Relaxed surfaces of Th8Si10Ga3Zn5 (Amm2)

Miller indices refer to the conventional cell with roughly a = 4.2 Å, b = 4.2 Å, c = 61.2 Å. A slab's termination, or an adsorbate's site, needn't be the most stable one. Unless it was free, the lattice is the bulk crystal's, which may come from another functional.

A (001) slab (6 Ga, 20 Si, 16 Th and 10 Zn atoms), relaxed in r2SCAN with the first 36 atoms held:
52
Lattice="5.918 0 0 0.0052 5.918 0 0 0 46.053" pbc="T T F"
Si 2.959 0 13.143
Si 0.003 2.959 13.143
Ga 4.44 1.479 14.353
Ga 1.483 4.438 14.353
Th 1.481 1.479 15.507
Th 4.442 4.438 15.507
Si 4.44 1.479 16.779
Si 1.483 4.438 16.779
Zn 0 0 17.931
Zn 2.962 2.959 17.931
Th 2.959 0 19.15
Th 0.003 2.959 19.15
Si 0 0 20.318
Si 2.962 2.959 20.318
Ga 1.481 1.479 21.541
Ga 4.442 4.438 21.541
Th 4.44 1.479 22.712
Th 1.483 4.438 22.712
Si 1.481 1.479 23.958
Si 4.442 4.438 23.958
Zn 2.959 0 25.111
Zn 0.003 2.959 25.111
Th 0 0 26.332
Th 2.962 2.959 26.332
Si 2.959 0 27.495
Si 0.003 2.959 27.495
Ga 4.44 1.479 28.721
Ga 1.483 4.438 28.721
Th 1.481 1.479 29.89
Th 4.442 4.438 29.89
Si 4.44 1.479 31.139
Si 1.483 4.438 31.139
Zn 0 0 32.293
Zn 2.962 2.959 32.293
Th 2.959 0 33.568
Th 0.003 2.959 33.568
Si 0.003 0.003 8.101
Zn 1.505 1.504 9.336
Zn 4.406 1.519 9.288
Zn 1.523 4.404 9.288
Zn 4.423 4.419 9.336
Si 2.961 0.002 10.811
Si 0.005 2.961 10.811
Th 0.001 0.001 11.919
Th 2.963 2.961 11.878
Si 0.043 0.043 34.696
Si 2.918 2.915 34.697
Si 4.442 4.438 35.768
Si 1.481 1.479 36.034
Th 4.439 1.479 36.896
Th 1.482 4.438 36.896
Si 4.438 4.434 38.074

A (001) slab (3 Ga, 10 Si, 8 Th and 5 Zn atoms), relaxed in r2SCAN with the first 17 atoms held:
26
Lattice="4.1828 0 0 0 4.1865 0 0 0 44.6048" pbc="T T F"
Ga 2.091 0 12.905
Th 0 2.093 14.059
Si 2.091 0 15.331
Zn 0 0 16.482
Th 2.091 2.093 17.702
Si 0 0 18.869
Ga 0 2.093 20.092
Th 2.091 0 21.264
Si 0 2.093 22.51
Zn 2.091 2.093 23.663
Th 0 0 24.884
Si 2.091 2.093 26.047
Ga 2.091 0 27.273
Th 0 2.093 28.442
Si 2.091 0 29.691
Zn 0 0 30.845
Th 2.091 2.093 32.119
Zn 2.091 0 7.811
Zn 0 2.093 7.85
Si 2.091 2.093 9.278
Th 0 0 10.497
Si 2.091 2.093 11.692
Si 0 0 33.247
Si 0 2.093 34.388
Th 2.091 0 35.636
Si 0 2.093 36.666

A (119) slab (12 Ga, 40 Si, 32 Th and 20 Zn atoms), relaxed in r2SCAN with the first 52 atoms held:
104
Lattice="5.918 0 0 -1.4911 33.2184 0 0 0 25.2868" pbc="T T F"
Si 1.483 27.429 10.521
Ga 0.003 31.327 10.611
Zn 2.972 1.979 10.69
Ga 1.491 5.88 10.782
Zn 2.969 9.744 10.858
Ga 1.489 13.644 10.949
Zn 2.967 17.509 11.025
Th 4.442 28.528 11.002
Si 1.486 21.344 11.088
Th 2.962 32.384 11.074
Th 0.013 3.097 11.179
Th 4.45 6.953 11.251
Th 0.01 10.862 11.347
Zn 0.005 25.497 11.29
Zn 2.964 25.473 11.28
Th 4.448 14.715 11.418
Th 0.008 18.677 11.536
Si 1.483 29.626 11.482
Si 1.494 0.332 11.584
Si 2.972 4.166 11.647
Th 4.445 22.409 11.554
Si 1.491 8.095 11.751
Si 2.969 11.928 11.813
Si 1.489 15.859 11.918
Si 2.967 19.692 11.98
Si 1.486 23.554 12.055
Si 4.445 26.243 13.232
Ga 2.964 30.141 13.322
Zn 0.016 0.793 13.401
Ga 4.453 4.693 13.493
Zn 0.013 8.558 13.568
Ga 4.45 12.458 13.66
Zn 0.01 16.323 13.736
Th 1.486 27.342 13.713
Si 4.448 20.158 13.799
Th 0.005 31.198 13.785
Th 2.974 1.911 13.89
Th 1.494 5.767 13.962
Zn 0.008 24.287 13.991
Zn 2.967 24.311 14.001
Th 2.972 9.676 14.058
Th 1.491 13.529 14.129
Th 2.969 17.491 14.247
Si 4.445 28.439 14.193
Th 1.489 21.223 14.265
Si 2.964 32.364 14.295
Si 0.016 2.98 14.358
Si 4.453 6.909 14.462
Si 0.013 10.742 14.524
Si 4.45 14.673 14.629
Si 0.01 18.505 14.691
Si 4.448 22.367 14.766
Si 4.476 28.559 7.828
Ga 2.794 32.403 7.773
Zn 0.301 3.066 8.007
Ga 4.279 7.019 7.989
Ga 4.276 14.817 8.148
Zn 0.291 10.879 8.157
Zn 0.272 18.671 8.351
Si 4.407 22.624 8.353
Zn 0.169 26.672 8.436
Th 1.53 29.591 8.435
Th 1.486 0.324 8.468
Zn 2.876 26.69 8.491
Th 3.041 4.294 8.588
Th 1.474 8.151 8.637
Si -1.384 30.818 8.571
Si 4.455 1.487 8.774
Si 0.086 5.408 8.766
Th 3.032 12.09 8.756
Th 1.463 15.934 8.815
Si 4.456 9.306 8.94
Si 0.071 13.198 8.938
Th 3.014 19.94 8.962
Si 4.442 17.096 9.109
Si 0.078 20.983 9.129
Th 1.525 23.658 9.053
Si 4.492 24.842 9.209
Si 1.433 24.958 16.08
Th 4.395 26.105 16.23
Zn 1.496 32.776 16.249
Zn 2.969 7.369 16.385
Ga -0.127 28.811 16.397
Th 2.947 29.952 16.382
Th 0.024 0.671 16.496
Ga 1.368 3.404 16.629
Th 4.443 4.543 16.582
Zn 2.98 15.17 16.563
Th 0.027 8.469 16.677
Th 4.445 12.346 16.745
Si 1.381 18.995 16.707
Ga 1.366 11.198 16.795
Th 0.031 16.307 16.841
Th 4.413 20.161 16.844
Zn 3.061 23.106 16.792
Zn -0.163 23.124 16.857
Si 1.611 27.184 16.875
Si -0.131 31.153 16.922
Si 3.16 1.832 16.997
Si 1.365 5.756 17.097
Si 3.162 9.628 17.166
Si 1.364 13.561 17.257
Si 3.06 17.437 17.392
Si 1.464 21.25 17.438

A (0 1 21) slab (15 Ga, 50 Si, 40 Th and 25 Zn atoms), relaxed in r2SCAN with the first 39 atoms held:
130
Lattice="4.1828 0 0 0 53.4645 0 0 0 26.374" pbc="T T F"
Th 2.091 4.605 11.176
Th 0 17.311 11.21
Zn 0 35.099 11.259
Zn 2.091 47.792 11.311
Zn 0 7.02 11.365
Si 2.091 19.715 11.415
Zn 2.091 22.283 11.384
Zn 0 23.989 12.596
Si 0 26.549 12.576
Th 2.091 28.981 12.74
Si 2.091 39.198 12.693
Si 0 51.89 12.747
Si 2.091 11.117 12.802
Th 2.091 0.856 12.913
Th 0 13.563 12.947
Th 0 41.63 12.858
Si 0 31.364 12.976
Ga 0 3.244 13.142
Ga 2.091 44.016 13.088
Ga 2.091 15.941 13.189
Si 0 33.743 13.217
Si 0 5.661 13.328
Si 2.091 46.435 13.272
Si 2.091 18.35 13.386
Th 2.091 36.094 13.498
Th 0 48.818 13.507
Th 2.091 8.047 13.559
Th 0 20.753 13.593
Zn 0 38.541 13.642
Zn 0 10.462 13.748
Zn 2.091 51.234 13.694
Si 2.091 23.157 13.798
Zn 2.091 25.725 13.767
Zn 0 27.431 14.979
Si 0 29.991 14.959
Si 0 1.868 15.13
Th 2.091 32.423 15.123
Si 2.091 42.64 15.076
Si 2.091 14.559 15.185
Si 0 19.788 7.861
Zn 0 17.276 8.022
Si 2.091 32.448 8.018
Si 0 45.155 8.026
Si 2.091 4.4 8.089
Ga 2.091 37.084 8.077
Ga 0 49.773 8.13
Ga 2.091 9.031 8.173
Th 0 34.683 8.218
Th 0 6.62 8.314
Th 2.091 22.128 8.306
Si 0 24.383 8.269
Th 2.091 47.371 8.258
Si 0 26.855 8.491
Si 2.091 39.587 8.488
Si 0 52.282 8.539
Si 2.091 11.563 8.584
Zn 0 3.501 8.808
Zn 0 31.588 8.775
Th 0 41.869 8.829
Zn 2.091 44.261 8.75
Th 2.091 1.1 8.881
Th 0 13.897 8.939
Si 2.091 16.184 8.851
Zn 2.091 18.86 8.933
Th 2.091 29.128 8.873
Zn 0 20.539 10.257
Si 0 23.153 10.27
Si 2.091 35.815 10.279
Si 0 48.503 10.326
Si 2.091 7.751 10.379
Th 2.091 25.54 10.38
Th 0 38.2 10.426
Th 0 10.135 10.525
Th 2.091 50.883 10.475
Si 0 27.897 10.626
Ga 2.091 40.555 10.71
Ga 2.091 12.496 10.808
Si 0 30.295 10.834
Si 2.091 43.004 10.842
Ga 0 53.244 10.761
Si 0 2.228 10.894
Si 2.091 14.968 10.955
Th 2.091 32.667 11.12
Th 0 45.384 11.111
Th 2.091 4.325 15.325
Th 0 17.021 15.344
Th 0 45.074 15.276
Si 0 34.784 15.391
Ga 2.091 47.443 15.501
Ga 0 6.687 15.552
Ga 2.091 19.382 15.575
Si 0 37.198 15.616
Si 2.091 49.908 15.711
Si 0 9.145 15.766
Si 2.091 21.84 15.789
Th 2.091 39.507 15.897
Th 2.091 11.47 16.009
Th 0 24.162 15.973
Zn 0 41.932 16.007
Th 0 52.23 15.963
Zn 2.091 1.202 16.057
Zn 0 13.882 16.097
Si 2.091 26.592 16.08
Zn 2.091 29.195 16.126
Zn 0 30.835 17.431
Th 2.091 35.811 17.414
Si 0 33.513 17.468
Th 0 48.505 17.544
Si 0 5.353 17.633
Th 2.091 7.747 17.594
Th 0 20.496 17.563
Si 2.091 46.108 17.592
Si 2.091 18.072 17.696
Si 0 38.126 17.815
Si 0 40.573 18.008
Si 2.091 53.336 18.046
Ga 0 10.066 18.14
Si 0 12.573 18.103
Ga 2.091 22.816 18.102
Si 2.091 25.355 18.072
Th 0 27.611 18.065
Th 2.091 42.855 18.123
Ga 2.091 50.825 18.087
Th 0 2.115 18.187
Th 2.091 14.819 18.209
Zn 2.091 32.425 18.313
Zn 0 45.075 18.416
Zn 2.091 4.335 18.471
Zn 0 17.054 18.501
Si 2.091 29.93 18.531

A (115) slab (12 Ga, 40 Si, 32 Th and 20 Zn atoms), relaxed in r2SCAN with the first 48 atoms held:
104
Lattice="5.918 0 0 -1.486 31.3191 0 0 0 29.3819" pbc="T T F"
Th 1.489 10.589 12.074
Si 1.486 24.036 12.298
Zn 0.01 5.594 12.382
Si 4.448 11.801 12.368
Th 4.445 25.166 12.572
Th 2.969 6.779 12.67
Si 0.01 7.913 12.946
Zn 2.967 20.249 12.899
Si 1.486 26.38 12.867
Ga 4.45 1.768 12.975
Th 1.491 2.889 13.247
Th 0.008 21.487 13.2
Si 4.45 4.126 13.548
Ga 1.489 16.428 13.493
Si 2.967 22.563 13.462
Si 4.445 29.232 13.561
Th 4.448 17.565 13.77
Th 1.486 30.398 13.844
Si 0.013 0.243 14.127
Zn 2.969 12.571 14.078
Si 1.489 18.778 14.064
Th 0.01 13.758 14.367
Si 2.969 14.888 14.642
Zn 0.008 27.437 14.647
Ga 1.491 8.752 14.673
Zn 2.967 27.463 14.653
Th 4.45 9.89 14.949
Si 1.491 11.102 15.244
Si 4.448 23.337 15.173
Zn 2.972 4.895 15.258
Th 1.489 24.467 15.447
Th 0.013 6.08 15.546
Si 4.448 25.681 15.742
Si 2.972 7.214 15.821
Zn 0.01 19.55 15.775
Ga 1.494 1.069 15.85
Th 4.453 2.19 16.123
Th 2.969 20.788 16.076
Si 0.01 21.864 16.337
Si 1.494 3.427 16.423
Ga 4.45 15.729 16.369
Si 1.489 28.533 16.436
Th 1.491 16.866 16.645
Th 4.448 29.699 16.719
Si 4.45 18.079 16.94
Zn 0.013 11.872 16.954
Si 1.489 30.863 17.002
Th 2.972 13.059 17.242
Si -1.418 30.521 7.939
Th 3.016 0.233 8.395
Si 5.777 1.489 8.497
Zn 0.191 28.792 8.915
Zn 2.892 28.813 8.933
Si 4.414 24.776 9.376
Ga 1.613 2.632 9.683
Th 1.536 25.929 9.907
Si 4.504 27.093 9.854
Zn 0.265 20.909 10.058
Th 3.01 22.263 10.447
Si 0.081 23.31 10.429
Th 4.463 3.483 10.45
Ga 4.276 17.086 10.534
Si 1.59 4.79 10.732
Si 1.524 29.928 10.859
Th 1.464 18.304 10.997
Si 4.444 19.496 11.091
Th -1.446 31.069 11.091
Zn 0.278 13.202 11.238
Si 2.884 0.973 11.276
Th 3.027 14.51 11.605
Si 0.069 15.628 11.593
Ga 4.318 9.39 11.716
Zn -0.049 28.123 11.796
Zn 3.063 28.09 11.783
Si 0.089 14.212 17.541
Ga 4.442 8.055 17.594
Zn -0.103 26.815 17.592
Zn 3.053 26.79 17.558
Th 1.492 9.202 17.86
Zn -0.031 4.196 18.11
Si 4.428 10.428 18.164
Si 1.384 22.716 18.232
Th 4.425 23.891 18.17
Th 2.955 5.389 18.391
Si 1.476 25.069 18.569
Si 0.072 6.531 18.714
Ga 4.58 0.229 18.809
Zn 2.989 18.918 18.759
Th 0.035 20.089 18.83
Th 1.504 1.55 18.9
Si 3.065 21.3 19.176
Si 4.427 2.662 19.345
Th 4.46 16.168 19.426
Ga 1.38 15.058 19.722
Si 1.371 17.46 19.717
Zn 2.956 11.203 19.969
Th 0.025 12.355 20.038
Si 3.176 13.567 20.314
Th 4.442 8.458 20.637
Ga 1.389 7.363 20.837
Zn 2.656 3.468 20.91
Si 1.332 9.75 20.946
Th -0.068 4.734 21.128
Si 3.088 5.807 21.489
